Relaxed crystal structures

SrC2O2N2 (R3c), relaxed in HSE06:
{"group": "R3c", "cell": {"a": 11.895, "c": 12.825}, "sites": [["Sr", "18b", 0.0052, 0.356, 0], ["C", "18b", 0.1201, 0.0214, 0.1429], ["C", "18b", 0.1261, 0.042, 0.8812], ["O", "18b", 0.1407, 0.4286, 0.8136], ["O", "18b", 0.1706, 0.4181, 0.5437], ["N", "18b", 0.0223, 0.1241, 0.6421], ["N", "18b", 0.0438, 0.1302, 0.3824]]}

CdCO3 (R-3c), relaxed in HSE06:
{"group": "R-3c", "cell": {"a": 4.939, "c": 16.497}, "sites": [["Cd", "6b", 0, 0, 0], ["C", "6a", 0, 0, 0.25], ["O", "18e", 0.2592, 0, 0.25]]}

Cd2O(CO3) (Pnma), relaxed in HSE06:
{"group": "Pnma", "cell": {"a": 10.298, "b": 3.771, "c": 9.542}, "sites": [["Cd", "4c", 0.0985, 0.25, 0.5832], ["Cd", "4c", 0.0948, 0.25, 0.1827], ["C", "4c", 0.1684, 0.25, 0.8847], ["O", "4c", 0.0445, 0.25, 0.8808], ["O", "4c", 0.2369, 0.25, 0.7726], ["O", "4c", 0.226, 0.25, 1.0055], ["O", "4c", 0.0063, 0.25, 0.3754]]}
